Relaxed surfaces of CoOs3Si4 (Im-3m)

Miller indices refer to the conventional cell with roughly a = 5.8 Å. A slab's termination, or an adsorbate's site, needn't be the most stable one. Unless it was free, the lattice is the bulk crystal's, which may come from another functional.

A (110) slab (3 Co, 9 Os and 12 Si atoms, net moment 1.7 μB), relaxed in r2SCAN with the first 8 atoms held:
24
Lattice="5.0401 0 0 -1.68 4.7518 0 0 0 24.668" pbc="T T F"
Os 0 0 11.305
Si 2.52 0 11.305
Si -0.84 2.376 11.305
Co 1.68 2.376 11.305
Si 0.84 1.188 13.363
Os 3.36 1.188 13.363
Os 0 3.564 13.363
Si 2.52 3.564 13.363
Si 2.52 0 7.12
Si -0.84 2.376 7.12
Os 1.68 2.376 7.253
Co 0 0 7.367
Si 0.847 1.197 9.189
Si 2.513 3.555 9.189
Os 3.363 1.186 9.301
Os -0.003 3.566 9.301
Co 0 0 15.304
Si 2.52 0 15.447
Si -0.84 2.376 15.447
Os 1.68 2.376 15.377
Os 3.426 1.142 17.349
Os -0.066 3.61 17.349
Si 0.891 1.261 17.59
Si 2.469 3.491 17.59

A (100) slab (4 Co, 12 Os and 16 Si atoms, net moment 1.8 μB), relaxed in r2SCAN:
32
Lattice="5.8198 0 0 0 5.8198 0 0 0 26.0195" pbc="T T F"
Si 4.388 1.432 7.496
Si 1.432 4.388 7.496
Os 2.91 0 8.687
Os 0 2.91 8.687
Co 0 0 8.757
Os 2.91 2.91 8.767
Si 1.43 1.43 9.931
Si 4.39 4.39 9.931
Si 4.364 1.456 10.141
Si 1.456 4.364 10.141
Os 0 0 11.57
Os 2.91 0 11.569
Os 0 2.91 11.569
Co 2.91 2.91 11.608
Si 1.467 1.467 12.966
Si 4.352 4.352 12.966
Si 4.377 1.443 13.054
Si 1.443 4.377 13.054
Co 0 0 14.411
Os 2.91 2.91 14.449
Os 2.91 0 14.45
Os 0 2.91 14.45
Si 1.454 1.454 15.878
Si 4.366 4.366 15.878
Si 4.34 1.48 16.088
Si 1.48 4.34 16.088
Os 0 0 17.253
Os 2.91 0 17.333
Os 0 2.91 17.333
Co 2.91 2.91 17.263
Si 1.478 1.478 18.523
Si 4.342 4.342 18.523

A (211) slab (5 Co, 15 Os and 20 Si atoms, net moment 1.8 μB), relaxed in r2SCAN:
40
Lattice="5.0401 0 0 0 8.2304 0 0 0 26.2595" pbc="T T F"
Si 2.509 6.145 7.29
Os 5.033 6.209 7.421
Si 0.812 4.134 8.361
Si 0.804 8.212 8.39
Os 3.373 4.138 8.542
Co 3.317 8.136 8.587
Si 4.267 1.944 8.74
Os 1.558 2.06 9.531
Si 4.195 6.159 9.625
Os 1.665 6.173 9.701
Si 2.514 0.058 10.742
Os 5.033 0.01 10.834
Si 2.535 4.079 10.755
Co 0.019 4.148 10.86
Si 0.773 2.113 11.849
Os 3.278 2.055 12.032
Si 0.829 6.213 11.97
Os 3.361 6.184 11.969
Si 4.2 0.003 13.13
Si 4.2 4.124 13.13
Os 1.68 4.159 13.13
Co 1.68 8.217 13.13
Os 0.082 2.055 14.227
Si 2.531 6.213 14.289
Os 5.039 6.184 14.291
Si 2.587 2.113 14.411
Os 3.367 0.01 15.426
Co 3.341 4.148 15.4
Si 0.846 0.058 15.517
Si 0.825 4.079 15.504
Os 1.695 6.173 16.559
Si 4.205 6.159 16.634
Os 1.802 2.06 16.729
Si 4.133 1.944 17.52
Os 5.027 4.138 17.717
Co 0.043 8.136 17.672
Si 2.548 4.134 17.899
Si 2.556 8.212 17.87
Os 3.368 6.209 18.839
Si 0.851 6.145 18.97

A (321) slab (7 Co, 21 Os and 28 Si atoms, net moment 1.6 μB), relaxed in r2SCAN with the first 24 atoms held:
56
Lattice="5.0401 0 0 -1.68 12.5721 0 0 0 26.0455" pbc="T T F"
Os 0 1.347 11.078
Si 2.52 1.347 11.078
Si -0.84 7.633 11.078
Os 1.68 7.633 11.078
Os 0 5.388 11.856
Si 2.52 5.388 11.856
Si -0.84 11.674 11.856
Co 1.68 11.674 11.856
Si 0.84 3.143 12.634
Os 3.36 3.143 12.634
Os 0 9.429 12.634
Si 2.52 9.429 12.634
Os 1.68 0.898 13.412
Si 4.2 0.898 13.412
Si 0.84 7.184 13.412
Co 3.36 7.184 13.412
Os 1.68 4.939 14.189
Si 4.2 4.939 14.189
Si 0.84 11.225 14.189
Os 3.36 11.225 14.189
Co 0 2.694 14.967
Si 2.52 2.694 14.967
Si -0.84 8.98 14.967
Os 1.68 8.98 14.967
Si 0.83 12.49 7.299
Co -1.664 12.462 7.512
Si -0.864 10.267 7.94
Os 1.654 10.278 8.09
Si 0.806 1.798 8.706
Si 2.529 8.041 8.653
Os 3.306 1.74 8.841
Co -0.042 8.144 8.926
Si 0.831 5.839 9.456
Os 3.342 5.887 9.583
Os -0.022 12.088 9.633
Si 2.459 12.099 9.556
Si 4.245 3.654 10.07
Si 0.817 9.842 10.279
Co 1.635 3.582 10.387
Os 3.334 9.884 10.381
Si 0.842 0.477 15.744
Os 3.359 0.459 15.674
Os 0.077 6.734 15.761
Os 3.41 4.385 16.441
Co 0 10.82 16.378
Si 0.85 4.479 16.536
Si 2.518 10.805 16.494
Si 2.399 6.551 16.601
Os 1.625 2.224 17.169
Os 3.396 8.649 17.211
Si 0.851 8.553 17.296
Si 4.128 2.253 17.487
Os -1.657 12.57 17.923
Si 2.559 0.127 18.153
Os 1.541 10.434 18.604
Si -0.902 10.402 18.762
